Relaxed structures: CdTe/Zn0.25Mg0.75Te on Zn0.25Mg0.75Te(001)

Each layer is strained to the substrate's lattice, and an alloy is one quasirandom cell.

Bulk CdTe, strained in its (001) plane (CdTe), relaxed in r2SCAN+rVV10:
{"group": "I-4m2", "cell": {"a": 4.498, "c": 6.75}, "sites": [["Cd", "2d", 0, 0.5, 0.75], ["Te", "2b", 0, 0, 0.5]]}

A superlattice of the two layers (24 Cd, 17 Mg, 48 Te and 7 Zn atoms), relaxed in r2SCAN:
96
Lattice="8.9958 0 0 0 8.9958 0 0 0 39.3269" pbc="T T T"
Cd 0.027 4.503 0.817
Cd 4.463 4.503 0.773
Cd 0.028 8.992 0.827
Cd 4.462 8.992 0.81
Te 6.739 -0.001 2.477
Te 2.258 4.501 2.527
Te 6.731 4.5 2.461
Te 2.251 8.994 2.545
Cd 2.251 2.255 4.221
Cd 6.742 2.254 4.177
Cd 2.251 6.743 4.225
Cd 6.742 6.743 4.179
Te 4.509 2.25 5.898
Te 8.982 2.25 5.893
Te 4.51 6.746 5.901
Te 8.981 6.746 5.895
Cd 4.501 0.001 7.596
Cd 8.991 0 7.593
Cd 4.501 4.498 7.595
Cd 8.99 4.498 7.593
Te 2.248 0 9.289
Te 6.745 0 9.296
Te 2.248 4.498 9.285
Te 6.746 4.498 9.292
Cd 2.253 2.252 10.987
Cd 6.742 2.252 10.988
Cd 2.253 6.744 10.987
Cd 6.742 6.744 10.988
Te 4.499 2.26 12.692
Te 8.994 2.253 12.677
Te 4.499 6.735 12.693
Te 8.994 6.742 12.677
Cd 4.505 0 14.372
Cd 8.99 0 14.363
Cd 4.507 4.497 14.413
Cd 8.99 4.497 14.379
Te 2.245 0 16.046
Te 6.753 -0.001 16.071
Te 2.234 4.497 16.084
Te 6.767 4.497 16.113
Cd 2.224 2.23 17.758
Cd 6.78 2.228 17.795
Cd 2.226 6.765 17.757
Cd 6.78 6.766 17.795
Te 4.484 2.248 19.439
Te 4.484 6.746 19.434
Te 0.025 2.162 19.526
Te 0.026 6.829 19.52
Mg 4.462 4.5 21.047
Mg 4.472 8.992 21.044
Mg 0.029 4.499 21.052
Zn 0.049 8.991 21.074
Te 6.824 8.984 22.544
Te 6.742 4.51 22.61
Te 2.245 4.504 22.735
Te 2.188 8.988 22.679
Zn 2.236 2.239 24.171
Mg 6.762 2.233 24.171
Zn 2.234 6.754 24.202
Mg 6.761 6.763 24.211
Te 0.075 2.249 25.721
Te 4.422 2.24 25.697
Te 4.411 6.752 25.741
Te 0.085 6.746 25.766
Mg 0.046 0.02 27.369
Mg 4.444 0.018 27.362
Mg 0.043 4.477 27.377
Mg 4.447 4.475 27.37
Te 6.743 8.995 28.93
Te 6.75 4.496 28.958
Te 2.247 0.078 29.055
Te 2.239 4.42 29.077
Zn 2.236 2.237 30.61
Mg 6.767 2.231 30.585
Mg 2.238 6.76 30.599
Mg 6.769 6.762 30.588
Te 4.425 2.248 32.116
Te 0.084 2.175 32.183
Te 4.498 6.745 32.184
Te 0.014 6.82 32.251
Zn 0.058 0.016 33.77
Mg 4.459 0.016 33.769
Mg 0.042 4.481 33.773
Mg 4.447 4.479 33.773
Te 6.829 0.023 35.238
Te 6.743 4.484 35.314
Te 2.178 0.004 35.402
Te 2.243 4.496 35.473
Zn 2.23 2.233 36.913
Mg 6.764 2.232 36.91
Zn 2.23 6.763 36.909
Mg 6.764 6.771 36.872
Te 4.42 2.231 38.418
Te 0.066 6.752 38.442
Te 4.428 6.767 38.402
Te 0.075 2.245 38.458
